Relaxed structures from a DFT study of Ta at the (11-24)[1-100] symmetric tilt grain boundary in hcp Ru

They can include metastable forms and reference structures, such as a clean host or a free molecule. Learned potentials proposed many of the starting structures, and made any amorphous part.

A periodic cell (119 Ru and 1 Ta atoms), relaxed in r2SCAN with the first 20 atoms held:
120
Lattice="4.6836 -6.8859 0 4.6836 6.8859 0 0 0 25.7668" pbc="T T T"
Ru 4.286 -2.728 0
Ru 2.739 0.715 0
Ru 7.423 0.715 0
Ru 4.286 4.158 0
Ru 5.076 -5.179 1.162
Ru 1.949 -1.736 1.162
Ru 6.634 -1.736 1.162
Ru 5.076 1.707 1.162
Ru 4.274 -0.718 1.78
Ru 2.751 2.725 1.78
Ru 7.434 2.725 1.78
Ru 4.275 6.168 1.78
Ru 4.274 -0.718 23.987
Ru 2.751 2.725 23.987
Ru 7.434 2.725 23.987
Ru 4.275 6.168 23.987
Ru 5.076 -5.179 24.605
Ru 1.949 -1.736 24.605
Ru 6.634 -1.736 24.605
Ru 5.076 1.707 24.605
Ru 5.044 -3.054 2.614
Ru 1.982 0.388 2.614
Ru 6.665 0.388 2.613
Ru 5.043 3.832 2.614
Ru 4.255 -5.439 3.554
Ru 2.771 -1.995 3.555
Ru 7.454 -1.996 3.554
Ru 4.255 1.446 3.555
Ru 5.072 -0.933 4.331
Ru 1.953 2.51 4.331
Ru 6.635 2.512 4.33
Ru 5.074 5.954 4.33
Ru 4.299 -3.317 5.183
Ru 2.725 0.122 5.183
Ru 7.409 0.125 5.177
Ru 4.299 3.569 5.182
Ru 5.08 -5.691 5.999
Ru 1.945 -2.254 6.005
Ru 6.629 -2.25 5.997
Ru 5.08 1.193 6.001
Ru 4.291 -1.2 6.872
Ru 2.733 2.243 6.861
Ru 7.423 2.243 6.864
Ru 4.288 5.688 6.866
Ru 5.068 -3.574 7.685
Ru 1.958 -0.128 7.687
Ru 6.634 -0.126 7.673
Ru 5.068 3.314 7.686
Ru 4.301 -5.953 8.533
Ru 2.731 -2.518 8.539
Ru 7.413 -2.513 8.526
Ru 4.291 0.931 8.517
Ru 5.113 -1.446 9.329
Ru 1.915 1.989 9.315
Ru 6.599 1.985 9.312
Ru 5.108 5.436 9.312
Ru 4.328 -3.835 10.247
Ru 7.404 -0.391 10.224
Ru 2.699 -0.392 10.256
Ru 4.318 3.055 10.259
Ru 5.079 -6.18 11.102
Ru 1.92 -2.733 11.093
Ru 6.619 -2.747 11.07
Ru 5.074 0.701 11.057
Ru 4.267 -1.726 11.718
Ru 2.733 1.725 11.717
Ru 7.413 1.757 11.715
Ru 4.299 5.165 11.72
Ru 5.081 -4.163 12.885
Ru 1.942 -0.722 12.884
Ta 6.619 -0.694 12.883
Ru 5.071 2.704 12.885
Ru 4.268 -1.726 14.049
Ru 2.736 1.724 14.049
Ru 4.3 5.166 14.047
Ru 7.416 1.757 14.052
Ru 5.079 -6.18 14.666
Ru 1.923 -2.733 14.675
Ru 6.622 -2.746 14.697
Ru 5.074 0.701 14.711
Ru 4.329 -3.834 15.521
Ru 2.701 -0.392 15.512
Ru 7.405 -0.39 15.544
Ru 4.318 3.056 15.509
Ru 5.113 -1.444 16.439
Ru 1.916 1.99 16.451
Ru 6.6 1.986 16.454
Ru 5.109 5.437 16.456
Ru 4.302 -5.953 17.235
Ru 2.731 -2.518 17.229
Ru 7.414 -2.513 17.241
Ru 4.293 0.932 17.25
Ru 5.068 -3.573 18.081
Ru 1.96 -0.128 18.08
Ru 6.636 -0.125 18.094
Ru 5.067 3.316 18.08
Ru 4.292 -1.201 18.896
Ru 2.733 2.243 18.906
Ru 7.423 2.243 18.903
Ru 4.289 5.688 18.902
Ru 5.08 -5.69 19.768
Ru 1.947 -2.253 19.762
Ru 6.63 -2.25 19.769
Ru 5.08 1.194 19.766
Ru 4.302 -3.318 20.586
Ru 2.724 0.122 20.585
Ru 7.409 0.124 20.591
Ru 4.302 3.568 20.587
Ru 5.073 -0.933 21.436
Ru 1.954 2.511 21.436
Ru 6.636 2.512 21.436
Ru 5.075 5.954 21.436
Ru 4.256 -5.439 22.212
Ru 2.771 -1.995 22.213
Ru 7.454 -1.996 22.213
Ru 4.256 1.446 22.212
Ru 5.045 -3.055 23.153
Ru 1.982 0.388 23.154
Ru 6.665 0.388 23.154
Ru 5.045 3.831 23.153

A periodic cell (119 Ru and 1 Ta atoms), relaxed in r2SCAN with the first 20 atoms held:
120
Lattice="4.6836 -6.8859 0 4.6836 6.8859 0 0 0 25.7668" pbc="T T T"
Ru 4.286 -2.728 0
Ru 2.739 0.715 0
Ru 7.423 0.715 0
Ru 4.286 4.158 0
Ru 5.076 -5.179 1.162
Ru 1.949 -1.736 1.162
Ru 6.634 -1.736 1.162
Ru 5.076 1.707 1.162
Ru 4.274 -0.718 1.78
Ru 2.751 2.725 1.78
Ru 7.434 2.725 1.78
Ru 4.275 6.168 1.78
Ru 4.274 -0.718 23.987
Ru 2.751 2.725 23.987
Ru 7.434 2.725 23.987
Ru 4.275 6.168 23.987
Ru 5.076 -5.179 24.605
Ru 1.949 -1.736 24.605
Ru 6.634 -1.736 24.605
Ru 5.076 1.707 24.605
Ru 5.047 -3.055 2.618
Ru 1.985 0.39 2.616
Ru 6.668 0.39 2.614
Ru 5.046 3.834 2.616
Ru 4.261 -5.436 3.557
Ru 2.774 -1.994 3.556
Ru 7.459 -1.995 3.557
Ru 4.263 1.449 3.556
Ru 5.082 -0.936 4.34
Ru 1.961 2.51 4.336
Ru 6.645 2.505 4.341
Ru 5.082 5.955 4.331
Ru 4.311 -3.317 5.189
Ru 2.736 0.125 5.182
Ru 7.416 0.122 5.188
Ru 4.311 3.57 5.187
Ru 5.089 -5.693 6.008
Ru 1.957 -2.246 6.004
Ru 6.639 -2.248 6.006
Ru 5.093 1.195 6.007
Ru 4.308 -1.193 6.865
Ru 2.746 2.246 6.875
Ru 7.434 2.244 6.862
Ru 4.307 5.692 6.86
Ru 5.092 -3.566 7.7
Ru 1.972 -0.13 7.685
Ru 6.659 -0.143 7.708
Ru 5.083 3.311 7.696
Ru 4.315 -5.95 8.539
Ru 2.755 -2.517 8.535
Ru 7.426 -2.513 8.54
Ru 4.318 0.944 8.53
Ru 5.131 -1.445 9.322
Ru 1.934 1.993 9.346
Ru 6.623 1.999 9.308
Ru 5.127 5.433 9.303
Ru 2.704 -0.408 10.214
Ru 7.418 -0.384 10.246
Ru 4.352 -3.826 10.261
Ru 4.35 3.05 10.259
Ru 5.115 -6.154 11.105
Ru 1.951 -2.74 11.096
Ru 5.127 0.701 11.093
Ta 6.684 -2.79 11.367
Ru 4.268 -1.672 11.726
Ru 2.797 1.624 11.73
Ru 7.428 1.741 11.714
Ru 4.382 5.225 11.714
Ru 5.041 -4.204 12.917
Ru 1.942 -0.73 12.893
Ru 6.61 -0.642 12.925
Ru 5.07 2.73 12.873
Ru 4.248 5.164 14.046
Ru 4.271 -1.721 14.051
Ru 2.697 1.743 14.05
Ru 7.386 1.75 14.052
Ru 5.068 -6.19 14.684
Ru 1.909 -2.725 14.672
Ru 6.593 -2.729 14.655
Ru 5.061 0.718 14.683
Ru 4.3 -3.841 15.517
Ru 2.686 -0.389 15.5
Ru 7.361 -0.387 15.516
Ru 4.297 3.05 15.514
Ru 5.089 -1.446 16.449
Ru 5.09 5.433 16.442
Ru 1.895 1.996 16.453
Ru 6.577 1.993 16.452
Ru 4.276 -5.96 17.229
Ru 2.712 -2.514 17.226
Ru 7.395 -2.514 17.226
Ru 4.273 0.927 17.229
Ru 5.049 -3.57 18.078
Ru 1.941 -0.129 18.077
Ru 6.625 -0.129 18.08
Ru 5.047 3.315 18.077
Ru 4.274 -1.199 18.897
Ru 2.72 2.244 18.898
Ru 7.405 2.244 18.898
Ru 4.275 5.686 18.896
Ru 5.066 -5.692 19.762
Ru 1.935 -2.248 19.762
Ru 6.618 -2.247 19.764
Ru 5.066 1.197 19.762
Ru 4.292 -3.319 20.583
Ru 2.714 0.124 20.581
Ru 7.398 0.124 20.583
Ru 4.291 3.566 20.581
Ru 5.065 -0.932 21.434
Ru 1.945 2.511 21.434
Ru 6.628 2.51 21.434
Ru 5.064 5.954 21.433
Ru 4.249 -5.44 22.21
Ru 2.764 -1.998 22.21
Ru 7.448 -1.997 22.21
Ru 4.249 1.446 22.209
Ru 5.041 -3.054 23.152
Ru 1.979 0.388 23.151
Ru 6.662 0.389 23.153
Ru 5.041 3.832 23.152

A periodic cell (119 Ru and 1 Ta atoms), relaxed in r2SCAN with the first 20 atoms held:
120
Lattice="4.6836 -6.8859 0 4.6836 6.8859 0 0 0 25.7668" pbc="T T T"
Ru 4.286 -2.728 0
Ru 2.739 0.715 0
Ru 7.423 0.715 0
Ru 4.286 4.158 0
Ru 5.076 -5.179 1.162
Ru 1.949 -1.736 1.162
Ru 6.634 -1.736 1.162
Ru 5.076 1.707 1.162
Ru 4.274 -0.718 1.78
Ru 2.751 2.725 1.78
Ru 7.434 2.725 1.78
Ru 4.275 6.168 1.78
Ru 4.274 -0.718 23.987
Ru 2.751 2.725 23.987
Ru 7.434 2.725 23.987
Ru 4.275 6.168 23.987
Ru 5.076 -5.179 24.605
Ru 1.949 -1.736 24.605
Ru 6.634 -1.736 24.605
Ru 5.076 1.707 24.605
Ru 5.044 -3.055 2.611
Ru 1.98 0.391 2.614
Ru 6.663 0.39 2.616
Ru 5.046 3.826 2.619
Ru 4.257 -5.44 3.553
Ru 2.771 -1.99 3.557
Ru 7.451 -1.993 3.562
Ru 4.255 1.448 3.559
Ru 5.081 -0.931 4.325
Ru 1.955 2.511 4.336
Ru 6.637 2.513 4.338
Ru 5.072 5.957 4.336
Ru 4.301 -3.315 5.181
Ru 2.716 0.13 5.18
Ru 7.412 0.123 5.171
Ru 4.301 3.565 5.189
Ru 5.078 -5.695 6.001
Ru 1.948 -2.247 6.007
Ru 6.627 -2.243 6.017
Ru 5.081 1.18 6.019
Ru 4.277 -1.194 6.842
Ru 2.726 2.251 6.866
Ru 7.421 2.264 6.877
Ru 4.29 5.688 6.871
Ru 5.079 -3.596 7.682
Ru 1.964 -0.129 7.699
Ru 6.662 -0.114 7.683
Ru 5.084 3.325 7.69
Ru 7.438 -2.539 8.541
Ru 4.282 0.969 8.537
Ru 4.293 -5.958 8.552
Ru 2.711 -2.524 8.551
Ta 5.125 -1.429 9.342
Ru 1.915 1.99 9.329
Ru 6.595 1.986 9.337
Ru 5.112 5.438 9.326
Ru 4.308 -3.867 10.284
Ru 2.687 -0.393 10.281
Ru 7.417 -0.369 10.298
Ru 4.324 3.047 10.281
Ru 5.101 -6.179 11.134
Ru 1.937 -2.733 11.109
Ru 6.645 -2.749 11.169
Ru 5.101 0.712 11.152
Ru 4.288 -1.723 11.749
Ru 2.739 1.721 11.73
Ru 7.416 1.737 11.746
Ru 4.303 5.173 11.73
Ru 5.084 -4.164 12.881
Ru 1.938 -0.712 12.905
Ru 6.628 -0.724 12.9
Ru 5.081 2.738 12.909
Ru 4.29 -1.712 14.075
Ru 2.735 1.731 14.058
Ru 7.417 1.732 14.064
Ru 4.293 5.175 14.055
Ru 5.091 -6.17 14.675
Ru 1.934 -2.728 14.671
Ru 6.62 -2.732 14.667
Ru 5.09 0.716 14.668
Ru 4.324 -3.837 15.513
Ru 2.699 -0.391 15.514
Ru 7.386 -0.395 15.511
Ru 4.322 3.051 15.515
Ru 5.112 -1.456 16.448
Ru 1.913 1.992 16.452
Ru 6.594 1.989 16.454
Ru 5.11 5.436 16.452
Ru 4.293 -5.958 17.229
Ru 2.729 -2.517 17.228
Ru 7.412 -2.517 17.227
Ru 4.293 0.927 17.227
Ru 5.065 -3.572 18.08
Ru 1.959 -0.13 18.078
Ru 6.643 -0.13 18.079
Ru 5.065 3.314 18.08
Ru 4.288 -1.2 18.898
Ru 2.735 2.243 18.899
Ru 7.419 2.244 18.9
Ru 4.287 5.686 18.899
Ru 5.078 -5.691 19.764
Ru 1.947 -2.248 19.764
Ru 6.631 -2.248 19.764
Ru 5.078 1.194 19.763
Ru 4.301 -3.32 20.583
Ru 2.724 0.124 20.583
Ru 7.407 0.124 20.583
Ru 4.301 3.566 20.584
Ru 5.073 -0.933 21.435
Ru 1.953 2.51 21.434
Ru 6.636 2.51 21.434
Ru 5.073 5.953 21.435
Ru 4.255 -5.441 22.21
Ru 2.77 -1.998 22.211
Ru 7.454 -1.998 22.211
Ru 4.255 1.445 22.211
Ru 5.045 -3.055 23.152
Ru 1.981 0.388 23.153
Ru 6.664 0.388 23.152
Ru 5.044 3.83 23.152

A periodic cell (119 Ru and 1 Ta atoms), relaxed in r2SCAN with the first 20 atoms held:
120
Lattice="4.6836 -6.8859 0 4.6836 6.8859 0 0 0 25.7668" pbc="T T T"
Ru 4.286 -2.728 0
Ru 2.739 0.715 0
Ru 7.423 0.715 0
Ru 4.286 4.158 0
Ru 5.076 -5.179 1.162
Ru 1.949 -1.736 1.162
Ru 6.634 -1.736 1.162
Ru 5.076 1.707 1.162
Ru 4.274 -0.718 1.78
Ru 2.751 2.725 1.78
Ru 7.434 2.725 1.78
Ru 4.275 6.168 1.78
Ru 4.274 -0.718 23.987
Ru 2.751 2.725 23.987
Ru 7.434 2.725 23.987
Ru 4.275 6.168 23.987
Ru 5.076 -5.179 24.605
Ru 1.949 -1.736 24.605
Ru 6.634 -1.736 24.605
Ru 5.076 1.707 24.605
Ru 5.043 -3.053 2.612
Ru 1.982 0.39 2.613
Ru 6.665 0.391 2.615
Ru 5.043 3.834 2.613
Ru 4.253 -5.437 3.554
Ru 2.77 -1.993 3.556
Ru 7.455 -1.992 3.556
Ru 4.258 1.449 3.556
Ru 5.074 -0.927 4.331
Ru 1.952 2.515 4.326
Ru 6.637 2.515 4.33
Ru 5.074 5.957 4.332
Ru 4.3 -3.312 5.18
Ru 2.727 0.129 5.179
Ru 7.41 0.122 5.188
Ru 4.3 3.571 5.183
Ru 5.08 -5.682 6
Ru 1.948 -2.243 5.999
Ru 6.628 -2.245 6.003
Ru 5.079 1.2 6.006
Ru 4.289 -1.193 6.866
Ru 2.743 2.256 6.853
Ru 7.423 2.255 6.866
Ru 4.294 5.696 6.866
Ru 5.064 -3.561 7.682
Ru 1.96 -0.12 7.685
Ru 6.644 -0.123 7.687
Ru 5.07 3.318 7.668
Ru 4.297 -5.954 8.541
Ru 2.729 -2.517 8.54
Ru 7.416 -2.517 8.537
Ru 4.29 0.938 8.549
Ru 5.102 -1.434 9.31
Ru 1.913 1.998 9.318
Ru 6.602 2.004 9.308
Ru 5.105 5.462 9.325
Ru 2.721 -0.41 10.24
Ru 4.347 3.081 10.22
Ru 4.329 -3.827 10.27
Ru 7.407 -0.36 10.251
Ru 5.03 -6.201 11.085
Ru 1.927 -2.724 11.109
Ru 6.596 -2.676 11.069
Ru 5.111 0.692 11.072
Ru 4.288 -1.705 11.723
Ta 2.697 1.784 11.742
Ru 7.405 1.757 11.724
Ru 4.275 5.154 11.722
Ru 5.084 -4.155 12.904
Ru 1.944 -0.72 12.912
Ru 6.634 -0.721 12.896
Ru 5.081 2.721 12.909
Ru 4.287 -1.716 14.053
Ru 2.732 1.708 14.126
Ru 7.425 1.716 14.051
Ru 4.291 5.162 14.051
Ru 5.085 -6.189 14.678
Ru 1.939 -2.744 14.687
Ru 6.618 -2.733 14.668
Ru 5.097 0.704 14.665
Ru 4.324 -3.846 15.52
Ru 2.695 -0.421 15.53
Ru 7.389 -0.403 15.517
Ru 4.341 3.05 15.524
Ru 5.112 -1.459 16.449
Ru 6.6 1.982 16.449
Ru 1.901 1.991 16.477
Ru 5.109 5.43 16.455
Ru 4.294 -5.968 17.233
Ru 2.729 -2.527 17.235
Ru 7.414 -2.525 17.23
Ru 4.295 0.92 17.23
Ru 5.063 -3.58 18.084
Ru 1.958 -0.138 18.088
Ru 6.64 -0.14 18.08
Ru 5.067 3.305 18.083
Ru 4.289 -1.206 18.901
Ru 2.737 2.235 18.909
Ru 7.418 2.234 18.902
Ru 4.288 5.678 18.902
Ru 5.078 -5.696 19.769
Ru 1.948 -2.254 19.768
Ru 6.631 -2.254 19.767
Ru 5.079 1.19 19.767
Ru 4.301 -3.325 20.585
Ru 2.724 0.118 20.586
Ru 7.408 0.118 20.585
Ru 4.302 3.562 20.587
Ru 5.073 -0.937 21.436
Ru 1.953 2.507 21.437
Ru 6.636 2.507 21.437
Ru 5.072 5.949 21.436
Ru 4.255 -5.444 22.212
Ru 2.771 -2.001 22.213
Ru 7.453 -2 22.212
Ru 4.256 1.441 22.211
Ru 5.045 -3.056 23.154
Ru 1.981 0.387 23.154
Ru 6.665 0.388 23.154
Ru 5.046 3.829 23.153

A periodic cell (119 Ru and 1 Ta atoms), relaxed in r2SCAN with the first 20 atoms held:
120
Lattice="4.6836 -6.8859 0 4.6836 6.8859 0 0 0 25.7668" pbc="T T T"
Ru 4.286 -2.728 0
Ru 2.739 0.715 0
Ru 7.423 0.715 0
Ru 4.286 4.158 0
Ru 5.076 -5.179 1.162
Ru 1.949 -1.736 1.162
Ru 6.634 -1.736 1.162
Ru 5.076 1.707 1.162
Ru 4.274 -0.718 1.78
Ru 2.751 2.725 1.78
Ru 7.434 2.725 1.78
Ru 4.275 6.168 1.78
Ru 4.274 -0.718 23.987
Ru 2.751 2.725 23.987
Ru 7.434 2.725 23.987
Ru 4.275 6.168 23.987
Ru 5.076 -5.179 24.605
Ru 1.949 -1.736 24.605
Ru 6.634 -1.736 24.605
Ru 5.076 1.707 24.605
Ru 5.045 -3.052 2.614
Ru 1.982 0.391 2.614
Ru 6.666 0.39 2.611
Ru 5.043 3.834 2.613
Ru 4.256 -5.435 3.557
Ru 2.771 -1.998 3.559
Ru 7.456 -1.995 3.556
Ru 4.253 1.45 3.555
Ru 5.074 -0.927 4.33
Ru 1.955 2.513 4.33
Ru 6.638 2.512 4.333
Ru 5.073 5.957 4.334
Ru 4.302 -3.313 5.188
Ru 2.727 0.129 5.185
Ru 7.415 0.128 5.176
Ru 4.303 3.573 5.188
Ru 5.081 -5.687 5.996
Ru 1.947 -2.243 6.002
Ru 6.633 -2.242 6.003
Ru 5.077 1.207 5.998
Ru 4.294 -1.189 6.867
Ru 2.736 2.245 6.873
Ru 7.424 2.24 6.875
Ru 4.287 5.697 6.875
Ru 5.074 -3.553 7.691
Ru 1.963 -0.124 7.687
Ru 6.637 -0.116 7.67
Ru 5.064 3.327 7.685
Ru 4.311 -5.942 8.54
Ru 2.746 -2.509 8.533
Ru 7.423 -2.527 8.534
Ru 4.305 0.937 8.549
Ru 5.088 -1.446 9.323
Ru 1.919 1.996 9.331
Ru 6.593 2.03 9.311
Ru 5.131 5.435 9.316
Ru 4.336 -3.833 10.272
Ru 2.717 -0.384 10.267
Ta 7.406 -0.391 10.289
Ru 4.329 3.068 10.274
Ru 5.12 -6.157 11.126
Ru 6.621 -2.752 11.146
Ru 1.946 -2.718 11.095
Ru 5.068 0.712 11.116
Ru 4.308 -1.706 11.73
Ru 2.748 1.726 11.732
Ru 7.418 1.787 11.738
Ru 4.34 5.16 11.746
Ru 5.082 -4.176 12.903
Ru 1.959 -0.727 12.901
Ru 5.074 2.721 12.907
Ru 6.619 -0.707 12.96
Ru 4.282 -1.729 14.059
Ru 2.734 1.715 14.061
Ru 7.418 1.702 14.059
Ru 4.272 5.166 14.066
Ru 5.09 -6.189 14.671
Ru 1.932 -2.746 14.672
Ru 6.614 -2.747 14.672
Ru 5.081 0.703 14.67
Ru 4.318 -3.851 15.514
Ru 2.698 -0.409 15.514
Ru 7.378 -0.407 15.53
Ru 4.321 3.039 15.518
Ru 5.107 -1.462 16.452
Ru 1.909 1.98 16.455
Ru 6.589 1.982 16.451
Ru 5.11 5.425 16.452
Ru 4.292 -5.968 17.23
Ru 2.727 -2.527 17.23
Ru 7.409 -2.527 17.232
Ru 4.29 0.918 17.231
Ru 5.063 -3.581 18.08
Ru 1.955 -0.139 18.082
Ru 6.637 -0.139 18.084
Ru 5.063 3.306 18.083
Ru 4.286 -1.209 18.9
Ru 2.733 2.234 18.901
Ru 7.416 2.234 18.9
Ru 4.286 5.677 18.9
Ru 5.076 -5.698 19.766
Ru 1.945 -2.255 19.766
Ru 6.628 -2.255 19.766
Ru 5.076 1.189 19.766
Ru 4.3 -3.326 20.584
Ru 2.722 0.117 20.584
Ru 7.406 0.118 20.585
Ru 4.299 3.56 20.585
Ru 5.071 -0.937 21.436
Ru 1.951 2.506 21.436
Ru 6.635 2.506 21.435
Ru 5.071 5.949 21.435
Ru 4.254 -5.444 22.211
Ru 2.769 -2.001 22.212
Ru 7.453 -2.001 22.212
Ru 4.254 1.441 22.211
Ru 5.045 -3.056 23.153
Ru 1.98 0.387 23.154
Ru 6.664 0.387 23.154
Ru 5.044 3.829 23.153

A periodic cell (120 Ru and 1 Ta atoms), relaxed in r2SCAN with the first 20 atoms held:
121
Lattice="4.6836 -6.8859 0 4.6836 6.8859 0 0 0 25.7668" pbc="T T T"
Ru 4.286 -2.728 0
Ru 2.739 0.715 0
Ru 7.423 0.715 0
Ru 4.286 4.158 0
Ru 5.076 -5.179 1.162
Ru 1.949 -1.736 1.162
Ru 6.634 -1.736 1.162
Ru 5.076 1.707 1.162
Ru 4.274 -0.718 1.78
Ru 2.751 2.725 1.78
Ru 7.434 2.725 1.78
Ru 4.275 6.168 1.78
Ru 4.274 -0.718 23.987
Ru 2.751 2.725 23.987
Ru 7.434 2.725 23.987
Ru 4.275 6.168 23.987
Ru 5.076 -5.179 24.605
Ru 1.949 -1.736 24.605
Ru 6.634 -1.736 24.605
Ru 5.076 1.707 24.605
Ru 5.043 -3.054 2.598
Ru 1.984 0.388 2.602
Ru 6.668 0.389 2.601
Ru 5.045 3.833 2.598
Ru 4.255 -5.436 3.533
Ru 2.772 -1.992 3.537
Ru 7.46 -1.993 3.536
Ru 4.259 1.45 3.536
Ru 5.079 -0.926 4.304
Ru 1.952 2.516 4.299
Ru 6.64 2.518 4.305
Ru 5.077 5.954 4.314
Ru 4.305 -3.314 5.144
Ru 2.727 0.13 5.149
Ru 7.418 0.12 5.157
Ru 4.305 3.569 5.151
Ru 5.088 -5.689 5.969
Ru 1.954 -2.245 5.975
Ru 6.633 -2.243 5.969
Ru 5.088 1.197 5.968
Ru 4.3 -1.191 6.807
Ru 7.437 2.25 6.815
Ru 2.742 2.267 6.796
Ru 4.301 5.69 6.833
Ru 5.069 -3.57 7.626
Ru 6.649 -0.121 7.638
Ru 5.079 3.315 7.624
Ru 1.969 -0.121 7.655
Ru 4.309 -5.97 8.487
Ru 2.748 -2.482 8.492
Ru 7.42 -2.515 8.487
Ru 4.276 0.933 8.453
Ru 5.084 -1.438 9.243
Ru 1.92 1.986 9.242
Ru 6.66 2.047 9.236
Ru 5.121 5.451 9.3
Ru 4.346 3.079 10.149
Ru 4.333 -3.875 10.176
Ru 2.726 -0.409 10.236
Ru 7.437 -0.336 10.185
Ru 5.186 0.676 10.796
Ru 5.027 -6.251 11.03
Ru 6.582 -2.615 10.998
Ru 1.909 -2.758 11.07
Ru 4.294 -1.853 11.689
Ru 7.415 1.747 11.706
Ta 2.536 1.968 11.685
Ru 4.248 5.126 11.709
Ru 4.11 0.349 12.837
Ru 4.983 -4.143 12.943
Ru 1.876 -0.78 12.933
Ru 6.612 -0.741 12.927
Ru 5.104 2.769 12.897
Ru 4.288 -1.823 14.105
Ru 7.399 1.703 14.068
Ru 4.244 5.117 14.076
Ru 2.605 1.797 14.151
Ru 5.043 -6.236 14.749
Ru 1.901 -2.779 14.724
Ru 6.59 -2.728 14.735
Ru 5.142 0.655 14.946
Ru 4.296 -3.892 15.604
Ru 2.685 -0.43 15.575
Ru 7.396 -0.4 15.579
Ru 4.312 3.036 15.599
Ru 5.086 -1.472 16.511
Ru 1.88 1.964 16.535
Ru 6.634 2.011 16.526
Ru 5.094 5.412 16.484
Ru 4.284 -5.993 17.284
Ru 2.726 -2.512 17.288
Ru 7.398 -2.542 17.273
Ru 4.269 0.904 17.322
Ru 5.055 -3.598 18.141
Ru 1.949 -0.149 18.128
Ru 6.63 -0.147 18.13
Ru 5.062 3.296 18.13
Ru 4.279 5.667 18.939
Ru 4.285 -1.215 18.955
Ru 2.722 2.237 18.961
Ru 7.418 2.225 18.954
Ru 5.073 -5.708 19.802
Ru 1.941 -2.262 19.796
Ru 6.623 -2.26 19.798
Ru 5.077 1.182 19.807
Ru 4.295 -3.332 20.622
Ru 2.718 0.114 20.619
Ru 7.405 0.11 20.615
Ru 4.297 3.553 20.616
Ru 5.07 -0.939 21.463
Ru 1.946 2.503 21.465
Ru 6.631 2.505 21.464
Ru 5.067 5.944 21.454
Ru 4.251 -5.446 22.234
Ru 2.767 -2.003 22.231
Ru 7.452 -2.005 22.231
Ru 4.251 1.439 22.232
Ru 5.042 -3.058 23.168
Ru 1.979 0.385 23.167
Ru 6.664 0.385 23.168
Ru 5.044 3.828 23.168

A slab (119 Ru and 1 Ta atoms, net moment 5.9 μB), relaxed in r2SCAN with the first 20 atoms held:
120
Lattice="4.6836 -6.8859 0 4.6836 6.8859 0 0 0 37.31" pbc="T T F"
Ru 4.282 -0.715 16.455
Ru 2.748 2.728 16.455
Ru 7.431 2.728 16.455
Ru 4.282 6.171 16.455
Ru 5.079 -5.176 17.073
Ru 1.951 -1.733 17.073
Ru 6.635 -1.733 17.073
Ru 5.079 1.71 17.073
Ru 4.288 -2.728 18.237
Ru 2.741 0.715 18.237
Ru 7.425 0.715 18.237
Ru 4.289 4.158 18.237
Ru 5.077 -5.18 19.399
Ru 1.953 -1.737 19.399
Ru 6.638 -1.737 19.399
Ru 5.076 1.706 19.399
Ru 4.279 -0.718 20.015
Ru 2.751 2.725 20.015
Ru 7.434 2.725 20.015
Ru 4.279 6.168 20.015
Ru 4.347 5.215 6.441
Ru 4.313 -1.697 6.478
Ru 2.751 1.656 6.492
Ru 7.358 1.668 6.471
Ru 5.096 -6.156 7.18
Ru 6.617 -2.839 7.228
Ru 5.058 0.728 7.217
Ru 1.984 -2.768 7.278
Ta 7.423 -0.437 7.901
Ru 4.292 -3.83 7.976
Ru 2.73 -0.375 8.006
Ru 4.305 3.111 7.961
Ru 5.054 -1.452 8.847
Ru 1.949 1.99 8.865
Ru 6.62 2.031 8.891
Ru 5.113 5.433 8.86
Ru 4.306 -5.947 9.692
Ru 2.745 -2.512 9.713
Ru 7.43 -2.533 9.691
Ru 4.303 0.935 9.695
Ru 5.073 -3.557 10.536
Ru 1.954 -0.138 10.545
Ru 6.641 -0.131 10.547
Ru 5.066 3.321 10.535
Ru 4.298 -1.184 11.363
Ru 2.732 2.242 11.368
Ru 7.422 2.233 11.359
Ru 4.288 5.704 11.358
Ru 5.085 -5.688 12.222
Ru 1.944 -2.251 12.219
Ru 6.631 -2.248 12.21
Ru 5.082 1.204 12.224
Ru 4.302 -3.31 13.046
Ru 4.303 3.57 13.043
Ru 2.73 0.131 13.054
Ru 7.414 0.129 13.057
Ru 5.075 -0.923 13.898
Ru 1.956 2.517 13.9
Ru 6.641 2.515 13.896
Ru 5.075 5.96 13.898
Ru 4.259 -5.433 14.672
Ru 2.771 -1.995 14.673
Ru 7.456 -1.99 14.677
Ru 4.257 1.459 14.68
Ru 5.049 -3.055 15.612
Ru 1.984 0.388 15.614
Ru 6.666 0.385 15.614
Ru 5.047 3.832 15.613
Ru 5.047 -3.054 20.855
Ru 1.984 0.388 20.855
Ru 6.667 0.388 20.855
Ru 5.046 3.832 20.855
Ru 4.259 -5.437 21.796
Ru 2.771 -1.994 21.796
Ru 7.454 -1.994 21.796
Ru 4.259 1.449 21.796
Ru 5.075 -0.932 22.577
Ru 1.956 2.511 22.577
Ru 6.64 2.511 22.577
Ru 5.075 5.954 22.577
Ru 4.304 -3.317 23.426
Ru 2.726 0.126 23.426
Ru 7.41 0.126 23.426
Ru 4.304 3.569 23.426
Ru 5.084 -5.683 24.243
Ru 1.946 -2.24 24.243
Ru 6.63 -2.24 24.243
Ru 5.084 1.203 24.243
Ru 4.294 -1.198 25.111
Ru 2.736 2.245 25.111
Ru 7.42 2.245 25.11
Ru 4.295 5.688 25.111
Ru 5.077 -3.579 25.938
Ru 1.952 -0.136 25.938
Ru 6.636 -0.136 25.938
Ru 5.077 3.307 25.938
Ru 4.3 -5.955 26.77
Ru 2.729 -2.512 26.77
Ru 7.413 -2.512 26.77
Ru 4.3 0.931 26.77
Ru 5.08 -1.442 27.603
Ru 1.95 2.002 27.603
Ru 6.633 2.001 27.603
Ru 5.08 5.444 27.603
Ru 4.287 -3.831 28.451
Ru 2.743 -0.389 28.452
Ru 7.426 -0.389 28.452
Ru 4.287 3.055 28.451
Ru 5.058 -6.191 29.32
Ru 1.971 -2.748 29.319
Ru 6.654 -2.748 29.319
Ru 5.058 0.694 29.32
Ru 4.313 -1.701 30.047
Ru 2.717 1.742 30.047
Ru 7.4 1.741 30.047
Ru 4.313 5.185 30.047
Ru 5.083 -4.108 30.817
Ru 1.948 -0.664 30.817
Ru 6.632 -0.664 30.817
Ru 5.083 2.778 30.817
